Relaxed structures from a DFT study of interstitial Li at the single Shockley stacking fault (3,1) on (0001) in SiC (P63mc); 4H polytype

They can include metastable forms, forms that only their symmetry keeps from distorting, and reference structures, such as a clean host or a free molecule. Many lattices were held, and may come from another functional. Learned potentials proposed many of the starting structures, and made any amorphous part.

A periodic cell with the fault and a point defect at one site (144 C, 1 Li and 144 Si atoms, charge +1), relaxed in r2SCAN:
289
Lattice="9.2277 -5.3276 0 0 10.6552 0 -1.538 -0.8879 30.2142" pbc="T T T"
Si 4.615 -2.664 0.002
Si 7.691 -2.664 0.001
Si 0.001 -0.001 0.001
Si 3.077 -0.001 0.001
Si 6.153 -0.001 0.002
Si 1.539 2.663 0.001
Si 4.615 2.663 0.001
Si 7.691 2.663 0.002
Si 0.001 5.327 0.002
Si 3.077 5.327 0.002
Si 6.153 5.327 0.002
Si 1.539 7.991 0.001
C 4.615 -2.664 1.894
C 7.691 -2.664 1.894
C 0.001 0 1.894
C 3.077 0 1.894
C 6.153 0 1.894
C 1.539 2.663 1.894
C 4.615 2.663 1.894
C 7.691 2.663 1.894
C 0.001 5.327 1.894
C 3.077 5.327 1.894
C 6.153 5.327 1.894
C 1.539 7.991 1.894
Si 7.691 -4.44 2.515
Si 3.077 -1.776 2.515
Si 6.153 -1.776 2.515
Si 1.539 0.887 2.515
Si 4.615 0.887 2.515
Si 7.691 0.888 2.515
Si 0.001 3.551 2.515
Si 3.077 3.551 2.515
Si 6.153 3.551 2.515
Si 1.539 6.215 2.515
Si 4.615 6.215 2.515
Si 0.001 8.879 2.515
C 7.691 -4.44 4.404
C 3.077 -1.776 4.404
C 6.153 -1.776 4.404
C 1.539 0.888 4.404
C 4.615 0.887 4.404
C 7.691 0.888 4.404
C 0.002 3.551 4.404
C 3.077 3.551 4.404
C 6.153 3.551 4.404
C 1.539 6.215 4.404
C 4.615 6.215 4.404
C 0.002 8.879 4.404
Si 6.153 -3.552 5.03
Si 1.539 -0.888 5.03
Si 4.615 -0.889 5.029
Si 7.691 -0.888 5.03
Si 0.001 1.775 5.03
Si 3.077 1.775 5.03
Si 6.153 1.775 5.029
Si 1.539 4.439 5.029
Si 4.615 4.439 5.03
Si 7.691 4.439 5.03
Si 0.001 7.103 5.03
Si 3.078 7.103 5.03
C 6.153 -3.553 6.927
C 1.539 -0.889 6.927
C 4.615 -0.889 6.926
C 7.691 -0.888 6.926
C 0.001 1.775 6.927
C 3.077 1.775 6.927
C 6.152 1.775 6.926
C 1.539 4.439 6.926
C 4.615 4.438 6.926
C 7.69 4.439 6.927
C 0.001 7.103 6.927
C 3.077 7.103 6.926
Si 7.691 -4.441 7.543
Si 3.077 -1.777 7.543
Si 6.153 -1.776 7.542
Si 1.539 0.887 7.543
Si 4.614 0.886 7.542
Si 7.69 0.888 7.542
Si 0.001 3.551 7.543
Si 3.076 3.551 7.542
Si 6.152 3.551 7.543
Si 1.539 6.215 7.542
Si 4.615 6.214 7.542
Si 0.001 8.879 7.543
C 7.69 -4.441 9.437
C 3.078 -1.778 9.437
C 6.154 -1.777 9.435
C 1.538 0.887 9.437
C 4.614 0.885 9.435
C 7.689 0.888 9.435
C 6.151 3.55 9.437
C 0 3.552 9.437
C 3.074 3.551 9.435
C 1.539 6.216 9.435
C 4.614 6.213 9.435
C 0 8.878 9.437
Si 4.618 -2.667 10.055
Si 7.69 -2.665 10.058
Si 0 -0.001 10.058
Si 3.076 -0.001 10.058
Si 6.152 -0.001 10.059
Si 1.538 2.663 10.058
Si 4.61 2.66 10.055
Si 7.69 2.663 10.058
Si 0 5.331 10.055
Si 3.076 5.326 10.059
Si 6.152 5.326 10.058
Si 1.538 7.991 10.058
C 4.624 -2.671 11.953
C 7.693 -2.664 11.961
C 0 -0.001 11.959
C 3.075 -0.004 11.961
C 6.152 -0.001 11.96
C 1.535 2.663 11.961
C 4.604 2.657 11.953
C 7.688 2.665 11.961
C 0 5.339 11.952
C 3.076 5.327 11.96
C 6.153 5.324 11.961
C 1.54 7.993 11.961
Si 7.693 -4.442 12.574
Si 3.091 -1.785 12.552
Si 6.156 -1.777 12.577
Si 1.536 0.886 12.574
Si 4.612 0.883 12.577
Si 7.688 0.891 12.577
Si 6.137 3.542 12.552
Si 0 3.568 12.552
Si 3.072 3.551 12.577
Si 1.541 6.218 12.577
Si 4.616 6.211 12.577
Si 0 8.881 12.574
C 3.138 -1.812 14.447
C 6.092 3.516 14.447
C 0.001 3.622 14.447
C 7.703 -4.447 14.481
C 6.167 -1.78 14.472
C 1.526 0.88 14.481
C 4.605 0.876 14.472
C 7.686 0.901 14.472
C 3.062 3.548 14.472
C 1.543 6.229 14.471
C 4.624 6.204 14.472
C 0.001 8.893 14.481
Si 1.66 -0.959 15.048
Si 0 1.916 15.048
Si 7.569 4.369 15.048
Si 6.155 -3.554 15.106
Si 4.641 -0.892 15.102
Si 7.68 -0.864 15.102
Si 3.074 1.774 15.106
Si 6.136 1.754 15.102
Si 4.588 4.435 15.102
Si 1.549 4.464 15.102
Si 0.001 7.106 15.106
Si 3.093 7.081 15.102
Li 0.002 0.001 15.742
C 6.153 -3.553 16.991
C 1.528 -0.883 16.981
C 4.614 -0.891 16.987
C 7.692 -0.888 16.987
C 0 1.763 16.981
C 3.076 1.775 16.991
C 6.151 1.776 16.987
C 1.537 4.44 16.987
C 4.614 4.437 16.987
C 7.701 4.445 16.981
C 0.001 7.103 16.991
C 3.078 7.103 16.987
Si 4.615 -2.665 17.627
Si 7.687 -2.663 17.626
Si 3.079 0.001 17.626
Si 6.152 -0.001 17.627
Si 1.541 2.664 17.626
Si 4.613 2.662 17.627
Si 7.69 2.66 17.626
Si 0.001 5.328 17.627
Si 3.076 5.327 17.627
Si 6.15 5.329 17.626
Si 1.538 7.987 17.626
Si 0 -0.001 17.779
C 4.615 -2.665 19.515
C 7.692 -2.666 19.516
C 3.074 -0.002 19.516
C 6.152 -0.001 19.514
C 1.536 2.662 19.516
C 4.613 2.662 19.515
C 7.69 2.665 19.516
C 0 5.328 19.515
C 3.076 5.327 19.514
C 6.154 5.325 19.516
C 1.539 7.993 19.516
C 0 -0.001 19.59
Si 6.152 -3.552 20.153
Si 1.556 -0.899 20.177
Si 4.616 -0.89 20.152
Si 7.69 -0.887 20.152
Si 0 1.795 20.177
Si 3.077 1.775 20.153
Si 6.15 1.774 20.152
Si 1.538 4.441 20.152
Si 4.612 4.438 20.152
Si 7.673 4.429 20.177
Si 0 7.102 20.154
Si 3.078 7.101 20.152
C 6.152 -3.553 22.041
C 4.614 -0.889 22.039
C 7.689 -0.889 22.04
C 3.075 1.774 22.041
C 6.151 1.774 22.039
C 1.538 4.439 22.039
C 4.613 4.438 22.039
C 0 7.103 22.041
C 3.076 7.102 22.04
C 1.541 -0.891 22.053
C 0 1.779 22.053
C 7.686 4.436 22.053
Si 4.614 -2.665 22.67
Si 7.687 -2.662 22.675
Si 0 -0.001 22.677
Si 3.079 0 22.675
Si 6.152 -0.001 22.67
Si 1.54 2.665 22.675
Si 4.614 2.663 22.67
Si 7.689 2.659 22.675
Si 0 5.326 22.67
Si 3.076 5.326 22.67
Si 6.148 5.327 22.675
Si 1.539 7.987 22.675
C 4.614 -2.665 24.552
C 7.689 -2.664 24.555
C 0 -0.001 24.555
C 3.077 -0.001 24.554
C 6.152 -0.001 24.551
C 1.539 2.663 24.554
C 4.614 2.663 24.552
C 7.69 2.661 24.555
C 0 5.326 24.552
C 3.076 5.326 24.551
C 6.151 5.327 24.555
C 1.538 7.989 24.555
Si 7.689 -4.44 25.188
Si 3.076 -1.777 25.187
Si 6.151 -1.776 25.187
Si 1.539 0.887 25.188
Si 4.615 0.887 25.187
Si 7.69 0.886 25.187
Si 0 3.551 25.187
Si 3.077 3.551 25.187
Si 6.151 3.55 25.187
Si 1.538 6.213 25.187
Si 4.613 6.215 25.187
Si 0 8.877 25.188
C 7.69 -4.44 27.077
C 3.076 -1.777 27.076
C 6.152 -1.777 27.076
C 1.539 0.887 27.077
C 4.615 0.887 27.076
C 7.69 0.887 27.076
C 0.001 3.551 27.076
C 3.077 3.551 27.076
C 6.152 3.551 27.076
C 1.538 6.214 27.076
C 4.614 6.215 27.076
C 0.001 8.878 27.077
Si 4.614 -2.665 27.701
Si 7.69 -2.664 27.701
Si 0.001 -0.001 27.701
Si 3.077 -0.001 27.701
Si 6.152 -0.001 27.701
Si 1.539 2.663 27.701
Si 4.615 2.663 27.701
Si 7.69 2.663 27.701
Si 0.001 5.327 27.701
Si 3.077 5.327 27.701
Si 6.152 5.327 27.701
Si 1.539 7.99 27.701
C 4.615 -2.664 29.586
C 7.691 -2.664 29.586
C 0.001 -0.001 29.586
C 3.077 -0.001 29.586
C 6.153 -0.001 29.586
C 1.539 2.663 29.586
C 4.615 2.663 29.586
C 7.691 2.663 29.586
C 0.001 5.327 29.586
C 3.077 5.327 29.586
C 6.153 5.327 29.586
C 1.539 7.991 29.586

A periodic cell with the fault and a point defect at one site (144 C, 1 Li and 144 Si atoms, charge +1), relaxed in r2SCAN:
289
Lattice="9.2277 -5.3276 0 0 10.6552 0 -1.538 -0.8879 30.2142" pbc="T T T"
C 7.7 -2.676 1.888
C 4.62 -2.649 1.888
C -0.064 -0.037 1.864
C 3.075 0.014 1.9
C 6.214 -0.036 1.864
C 1.55 2.656 1.9
C 4.601 2.656 1.9
C 7.68 2.651 1.888
C 0.016 5.325 1.888
C 6.136 5.325 1.888
C 3.076 5.399 1.864
C 1.532 8.006 1.888
Si 7.662 -4.444 2.517
Si 3.076 -1.773 2.52
Si 6.169 -1.798 2.517
Si 1.414 0.816 2.46
Si 4.736 0.818 2.461
Si 7.717 0.884 2.517
Si 6.149 3.55 2.52
Si 0.003 3.55 2.52
Si 3.076 3.692 2.461
Si 1.528 6.241 2.517
Si 4.624 6.241 2.517
Si -0.017 8.857 2.517
Li 3.071 1.773 3.153
C 7.69 -4.441 4.402
C 3.076 -1.775 4.405
C 6.154 -1.775 4.402
C 1.548 0.894 4.393
C 4.604 0.894 4.394
C 7.691 0.886 4.402
C 3.076 3.54 4.394
C 0.001 3.552 4.405
C 6.152 3.552 4.405
C 1.54 6.217 4.402
C 4.613 6.217 4.402
C -0.002 8.88 4.402
Si 6.152 -3.552 5.043
Si 1.538 -0.891 5.04
Si 4.614 -0.891 5.04
Si 7.691 -0.889 5.042
Si -0.002 1.777 5.04
Si 6.155 1.777 5.04
Si 1.536 4.441 5.04
Si 4.617 4.441 5.04
Si 7.689 4.439 5.042
Si 0 7.103 5.043
Si 3.076 7.105 5.042
Si 3.076 1.776 5.191
C 6.152 -3.552 6.93
C 1.538 -0.886 6.931
C 4.615 -0.886 6.931
C 7.691 -0.889 6.93
C 0.002 1.774 6.931
C 6.15 1.774 6.931
C 1.54 4.439 6.931
C 4.612 4.439 6.931
C 7.689 4.439 6.93
C 0 7.103 6.93
C 3.076 7.105 6.93
C 3.076 1.776 7.005
Si 7.688 -4.441 7.562
Si 3.076 -1.776 7.562
Si 6.154 -1.777 7.562
Si 1.521 0.878 7.586
Si 4.631 0.878 7.586
Si 7.692 0.886 7.562
Si 0 3.552 7.562
Si 3.076 3.572 7.586
Si 6.152 3.552 7.562
Si 1.538 6.218 7.562
Si 4.614 6.218 7.562
Si -0.002 8.878 7.562
C 7.689 -4.44 9.443
C 3.076 -1.776 9.443
C 6.152 -1.776 9.443
C 7.69 0.887 9.443
C 0 3.551 9.443
C 6.151 3.551 9.443
C 1.538 6.216 9.443
C 4.614 6.216 9.443
C 0 8.879 9.443
C 1.534 0.885 9.456
C 4.618 0.885 9.457
C 3.076 3.556 9.456
Si 4.614 -2.664 10.079
Si 7.69 -2.665 10.08
Si -0.004 -0.003 10.085
Si 3.076 -0.003 10.086
Si 6.156 -0.003 10.085
Si 1.536 2.665 10.085
Si 4.616 2.665 10.086
Si 7.69 2.663 10.08
Si 0.001 5.328 10.079
Si 3.076 5.332 10.085
Si 6.151 5.328 10.08
Si 1.537 7.991 10.08
C 4.614 -2.664 11.968
C 7.69 -2.664 11.968
C -0.001 -0.001 11.971
C 3.076 -0.001 11.971
C 6.154 -0.001 11.971
C 1.538 2.664 11.971
C 4.614 2.664 11.971
C 7.69 2.663 11.968
C 0.001 5.327 11.968
C 3.076 5.329 11.971
C 6.152 5.328 11.968
C 1.538 7.991 11.968
Si 7.689 -4.44 12.597
Si 3.076 -1.777 12.597
Si 6.152 -1.777 12.597
Si 1.538 0.887 12.598
Si 4.615 0.887 12.598
Si 7.691 0.888 12.597
Si 0 3.552 12.597
Si 3.076 3.552 12.598
Si 6.153 3.552 12.597
Si 1.538 6.216 12.597
Si 4.615 6.216 12.597
Si 0 8.879 12.597
C 7.69 -4.44 14.48
C 3.076 -1.776 14.48
C 6.152 -1.776 14.48
C 1.538 0.888 14.481
C 4.614 0.888 14.481
C 7.69 0.888 14.48
C 0 3.552 14.48
C 3.076 3.552 14.481
C 6.153 3.552 14.48
C 1.538 6.216 14.48
C 4.615 6.216 14.48
C 0 8.879 14.48
Si 6.152 -3.552 15.108
Si 1.538 -0.888 15.107
Si 4.614 -0.888 15.107
Si 7.69 -0.888 15.107
Si 0 1.776 15.107
Si 3.076 1.776 15.107
Si 6.152 1.776 15.107
Si 1.538 4.44 15.107
Si 4.615 4.44 15.107
Si 7.69 4.44 15.107
Si 0 7.103 15.108
Si 3.076 7.103 15.107
C 6.152 -3.552 16.993
C 1.538 -0.888 16.992
C 4.614 -0.888 16.993
C 7.69 -0.888 16.993
C 0 1.776 16.992
C 3.076 1.776 16.992
C 6.152 1.776 16.993
C 1.538 4.44 16.993
C 4.615 4.44 16.993
C 7.69 4.44 16.993
C 0.001 7.103 16.993
C 3.076 7.103 16.993
Si 4.614 -2.664 17.622
Si 7.69 -2.664 17.622
Si 0.001 0 17.622
Si 3.076 0 17.622
Si 6.152 0 17.622
Si 1.538 2.664 17.622
Si 4.614 2.664 17.622
Si 7.69 2.664 17.622
Si 0 5.328 17.622
Si 3.076 5.327 17.622
Si 6.152 5.328 17.622
Si 1.539 7.991 17.622
C 4.614 -2.664 19.515
C 7.69 -2.664 19.514
C 0.001 0 19.514
C 3.076 0 19.514
C 6.152 0 19.515
C 1.538 2.664 19.514
C 4.614 2.664 19.514
C 7.69 2.664 19.515
C 0.001 5.328 19.515
C 3.076 5.328 19.515
C 6.153 5.328 19.515
C 1.539 7.991 19.515
Si 6.152 -3.552 20.141
Si 1.538 -0.888 20.141
Si 4.614 -0.888 20.141
Si 7.69 -0.888 20.141
Si 0.001 1.776 20.141
Si 3.076 1.776 20.141
Si 6.152 1.776 20.141
Si 1.538 4.439 20.141
Si 4.615 4.44 20.141
Si 7.691 4.44 20.141
Si 0.001 7.103 20.141
Si 3.076 7.103 20.141
C 6.152 -3.552 22.036
C 1.538 -0.888 22.036
C 4.613 -0.888 22.035
C 7.69 -0.888 22.035
C 0 1.776 22.036
C 3.076 1.776 22.036
C 6.152 1.776 22.035
C 1.538 4.439 22.035
C 4.614 4.439 22.035
C 7.69 4.44 22.036
C 0 7.103 22.036
C 3.076 7.103 22.036
Si 4.614 -2.664 22.654
Si 7.69 -2.664 22.655
Si 0 0 22.655
Si 3.076 0 22.655
Si 6.151 0 22.654
Si 1.538 2.663 22.655
Si 4.614 2.663 22.654
Si 7.69 2.664 22.654
Si 0 5.327 22.654
Si 3.076 5.327 22.654
Si 6.152 5.327 22.654
Si 1.538 7.991 22.655
C 4.613 -2.664 24.545
C 7.69 -2.664 24.546
C 0 0 24.547
C 3.075 0 24.547
C 6.151 0 24.545
C 1.538 2.663 24.547
C 4.613 2.663 24.546
C 7.689 2.664 24.545
C 0 5.327 24.545
C 3.075 5.327 24.545
C 6.152 5.327 24.545
C 1.537 7.991 24.546
Si 7.69 -4.44 25.17
Si 3.075 -1.776 25.17
Si 6.152 -1.776 25.169
Si 1.538 0.887 25.172
Si 4.613 0.888 25.17
Si 7.689 0.888 25.167
Si 0 3.551 25.17
Si 3.075 3.551 25.17
Si 6.151 3.551 25.169
Si 1.537 6.216 25.169
Si 4.613 6.215 25.167
Si 0 8.879 25.17
C 7.689 -4.44 27.07
C 3.076 -1.776 27.07
C 6.153 -1.777 27.067
C 1.538 0.888 27.074
C 4.614 0.887 27.07
C 7.69 0.888 27.063
C 0 3.552 27.07
C 3.075 3.552 27.07
C 6.15 3.551 27.067
C 1.538 6.217 27.067
C 4.614 6.215 27.063
C -0.001 8.879 27.07
Si 4.615 -2.667 27.679
Si 7.69 -2.664 27.685
Si -0.001 -0.001 27.685
Si 3.077 -0.001 27.685
Si 6.155 0 27.679
Si 1.538 2.665 27.685
Si 4.613 2.663 27.685
Si 7.688 2.661 27.679
Si -0.002 5.33 27.679
Si 3.077 5.33 27.679
Si 6.149 5.327 27.679
Si 1.538 7.992 27.685
C 4.618 -2.669 29.572
C 7.692 -2.665 29.582
C -0.004 -0.003 29.585
C 3.08 -0.003 29.585
C 6.159 -0.001 29.572
C 1.538 2.669 29.585
C 4.612 2.663 29.582
C 7.686 2.658 29.572
C -0.002 5.333 29.572
C 3.079 5.333 29.572
C 6.145 5.327 29.572
C 1.538 7.993 29.582
Si 6.154 -3.556 30.202
Si 3.078 -3.548 30.202
Si 1.538 -0.889 30.204
Si 4.63 -0.897 30.179
Si 0 1.776 30.204
Si 3.076 1.776 30.203
Si 6.149 1.772 30.202
Si -1.533 4.439 30.202
Si 4.609 4.439 30.202
Si 7.673 4.43 30.179
Si 1.538 4.458 30.179
Si -0.002 7.107 30.202

A periodic cell with the fault and a point defect at one site (144 C, 1 Li and 144 Si atoms, charge +1), relaxed in r2SCAN:
289
Lattice="9.2277 -5.3276 0 0 10.6552 0 -1.538 -0.8879 30.2142" pbc="T T T"
Si 4.614 -2.665 0.006
Si 7.69 -2.664 0.006
Si 0.001 0 0.006
Si 3.073 -0.002 0.004
Si 6.155 -0.002 0.004
Si 1.536 2.662 0.004
Si 7.692 2.662 0.004
Si -0.001 5.328 0.006
Si 3.076 5.33 0.004
Si 6.152 5.33 0.004
Si 1.538 7.991 0.006
Si 4.614 2.664 0.156
C 4.615 -2.665 1.894
C 7.691 -2.664 1.894
C 0.002 0.001 1.894
C 3.079 0.001 1.895
C 6.151 0.001 1.895
C 1.541 2.665 1.895
C 7.689 2.665 1.895
C 0 5.328 1.894
C 3.076 5.325 1.895
C 6.153 5.325 1.895
C 1.539 7.991 1.894
C 4.615 2.664 1.969
Si 7.693 -4.439 2.525
Si 3.077 -1.778 2.525
Si 6.153 -1.778 2.525
Si 1.539 0.888 2.526
Si 7.691 0.888 2.526
Si -0.001 3.553 2.525
Si 1.537 6.216 2.525
Si 4.615 6.216 2.526
Si 0.003 8.881 2.525
Si 4.615 0.868 2.55
Si 3.059 3.562 2.55
Si 6.17 3.562 2.55
C 7.692 -4.439 4.407
C 3.078 -1.776 4.407
C 6.153 -1.776 4.407
C 1.54 0.888 4.407
C 4.615 0.884 4.42
C 7.691 0.888 4.407
C 0.001 3.553 4.407
C 3.073 3.554 4.42
C 6.157 3.554 4.42
C 1.539 6.216 4.407
C 4.615 6.215 4.407
C 0.002 8.88 4.407
Si 6.154 -3.552 5.043
Si 1.54 -0.888 5.043
Si 4.615 -0.893 5.049
Si 7.691 -0.888 5.043
Si 0.001 1.777 5.043
Si 3.075 1.775 5.049
Si 6.156 1.775 5.049
Si 1.535 4.442 5.049
Si 4.615 4.443 5.049
Si 7.696 4.442 5.049
Si 0.001 7.104 5.043
Si 3.077 7.103 5.043
C 6.153 -3.552 6.932
C 1.54 -0.888 6.932
C 4.615 -0.89 6.935
C 7.69 -0.888 6.932
C 0.001 1.776 6.932
C 3.077 1.776 6.935
C 6.153 1.776 6.935
C 1.537 4.441 6.935
C 4.615 4.44 6.935
C 7.692 4.441 6.935
C 0.001 7.104 6.932
C 3.077 7.103 6.932
Si 7.691 -4.439 7.56
Si 3.077 -1.777 7.561
Si 6.153 -1.776 7.56
Si 1.538 0.888 7.56
Si 4.615 0.887 7.561
Si 7.691 0.888 7.56
Si 0 3.552 7.56
Si 3.076 3.552 7.561
Si 6.154 3.552 7.561
Si 1.539 6.217 7.561
Si 4.615 6.217 7.56
Si 0.002 8.88 7.56
C 7.691 -4.439 9.443
C 3.076 -1.776 9.443
C 6.153 -1.776 9.443
C 1.538 0.888 9.443
C 4.615 0.888 9.444
C 7.691 0.888 9.443
C 0 3.552 9.443
C 3.077 3.552 9.443
C 6.153 3.552 9.444
C 1.539 6.216 9.443
C 4.615 6.216 9.443
C 0.001 8.88 9.443
Si 4.615 -2.663 10.075
Si 7.691 -2.664 10.076
Si 0.001 0 10.075
Si 3.077 0 10.075
Si 6.153 0 10.075
Si 1.539 2.664 10.075
Si 4.615 2.664 10.075
Si 7.691 2.664 10.075
Si 0.001 5.328 10.075
Si 3.077 5.328 10.075
Si 6.153 5.328 10.075
Si 1.539 7.992 10.076
C 4.615 -2.663 11.966
C 7.691 -2.663 11.966
C 0.001 0 11.966
C 3.077 0 11.966
C 6.153 0 11.966
C 1.539 2.664 11.966
C 4.615 2.664 11.966
C 7.691 2.664 11.966
C 0.001 5.328 11.966
C 3.077 5.328 11.966
C 6.153 5.328 11.966
C 1.539 7.992 11.966
Si 7.691 -4.439 12.589
Si 3.077 -1.775 12.589
Si 6.153 -1.775 12.589
Si 1.539 0.888 12.589
Si 4.615 0.888 12.589
Si 7.691 0.888 12.589
Si 0.001 3.552 12.589
Si 3.077 3.552 12.589
Si 6.153 3.552 12.589
Si 1.539 6.216 12.589
Si 4.615 6.216 12.589
Si 0.001 8.88 12.589
C 7.69 -4.439 14.477
C 3.077 -1.775 14.477
C 6.152 -1.775 14.477
C 1.539 0.888 14.477
C 4.614 0.888 14.477
C 7.69 0.889 14.477
C 0.001 3.552 14.477
C 3.077 3.552 14.477
C 6.153 3.552 14.477
C 1.539 6.216 14.477
C 4.615 6.216 14.477
C 0.001 8.88 14.477
Si 6.152 -3.551 15.1
Si 1.539 -0.887 15.1
Si 4.614 -0.887 15.1
Si 7.69 -0.887 15.099
Si 0.001 1.776 15.1
Si 3.077 1.776 15.1
Si 6.152 1.776 15.1
Si 1.539 4.44 15.1
Si 4.615 4.44 15.1
Si 7.691 4.44 15.099
Si 0.001 7.104 15.1
Si 3.077 7.104 15.1
C 6.153 -3.551 16.989
C 1.539 -0.887 16.989
C 4.615 -0.887 16.99
C 7.69 -0.887 16.989
C 0.001 1.776 16.989
C 3.077 1.776 16.99
C 6.152 1.776 16.989
C 1.539 4.44 16.99
C 4.615 4.44 16.989
C 7.691 4.44 16.989
C 0.001 7.104 16.99
C 3.077 7.104 16.989
Si 4.614 -2.663 17.614
Si 7.691 -2.663 17.614
Si 0.001 0.001 17.615
Si 3.077 0.001 17.615
Si 6.153 0.001 17.615
Si 1.539 2.664 17.615
Si 4.614 2.664 17.615
Si 7.69 2.664 17.614
Si 0.001 5.328 17.614
Si 3.077 5.328 17.615
Si 6.153 5.328 17.614
Si 1.539 7.992 17.614
C 4.614 -2.663 19.51
C 7.691 -2.663 19.51
C 0.001 0.001 19.511
C 3.077 0.001 19.512
C 6.152 0.001 19.511
C 1.539 2.664 19.512
C 4.614 2.664 19.513
C 7.69 2.664 19.51
C 0.001 5.327 19.51
C 3.077 5.327 19.511
C 6.152 5.327 19.51
C 1.539 7.992 19.51
Si 6.152 -3.551 20.13
Si 1.539 -0.887 20.134
Si 4.614 -0.887 20.134
Si 7.69 -0.887 20.132
Si 0.001 1.776 20.134
Si 3.077 1.776 20.136
Si 6.152 1.776 20.134
Si 1.539 4.44 20.134
Si 4.614 4.44 20.134
Si 7.691 4.44 20.132
Si 0.001 7.104 20.13
Si 3.077 7.103 20.132
C 6.152 -3.552 22.026
C 1.538 -0.888 22.033
C 4.614 -0.888 22.033
C 7.688 -0.887 22.031
C 0 1.776 22.033
C 3.076 1.776 22.037
C 6.152 1.776 22.033
C 1.538 4.44 22.033
C 4.614 4.44 22.033
C 7.691 4.44 22.031
C 0 7.103 22.026
C 3.076 7.102 22.031
Si 4.615 -2.666 22.643
Si 7.687 -2.664 22.643
Si 0 0 22.649
Si 3.076 -0.002 22.649
Si 6.151 0 22.649
Si 1.537 2.664 22.649
Si 4.615 2.664 22.649
Si 7.692 2.664 22.643
Si -0.002 5.33 22.643
Si 3.076 5.327 22.649
Si 6.153 5.33 22.643
Si 1.536 7.989 22.643
C 4.616 -2.671 24.536
C 7.682 -2.664 24.536
C 0.001 0 24.545
C 3.075 -0.006 24.549
C 6.149 0 24.545
C 1.533 2.666 24.549
C 4.617 2.665 24.549
C 7.695 2.664 24.536
C -0.005 5.332 24.536
C 3.075 5.325 24.545
C 6.155 5.332 24.536
C 1.534 7.985 24.536
Si 3.075 -1.796 25.142
Si -0.017 3.56 25.142
Si 6.167 3.56 25.143
Si 7.691 -4.437 25.166
Si 6.146 -1.776 25.166
Si 1.537 0.887 25.167
Si 4.613 0.887 25.167
Si 7.686 0.891 25.166
Si 3.075 3.551 25.167
Si 1.535 6.211 25.166
Si 4.615 6.211 25.166
Si 0.004 8.879 25.166
C 3.075 -1.85 27.042
C -0.064 3.587 27.042
C 6.212 3.586 27.043
C 7.699 -4.429 27.066
C 6.136 -1.774 27.066
C 1.549 0.894 27.077
C 4.6 0.893 27.078
C 7.679 0.899 27.066
C 3.074 3.537 27.078
C 1.531 6.2 27.066
C 4.619 6.2 27.066
C 0.014 8.881 27.066
Si 3.076 -0.143 27.638
Si 1.414 2.735 27.638
Si 4.732 2.732 27.64
Si 4.624 -2.69 27.695
Si 7.662 -2.661 27.695
Si 0.002 0.001 27.698
Si 6.149 0.001 27.698
Si 7.715 2.667 27.695
Si -0.018 5.349 27.695
Si 3.075 5.324 27.698
Si 6.168 5.348 27.695
Si 1.527 7.965 27.695
Li 3.067 1.77 28.335
C 4.613 -2.665 29.58
C 7.69 -2.662 29.58
C 0 0 29.583
C 3.076 0.011 29.572
C 6.152 0 29.583
C 1.548 2.658 29.572
C 4.603 2.657 29.572
C 7.69 2.665 29.58
C -0.002 5.327 29.58
C 3.076 5.327 29.583
C 6.154 5.326 29.58
C 1.54 7.99 29.58
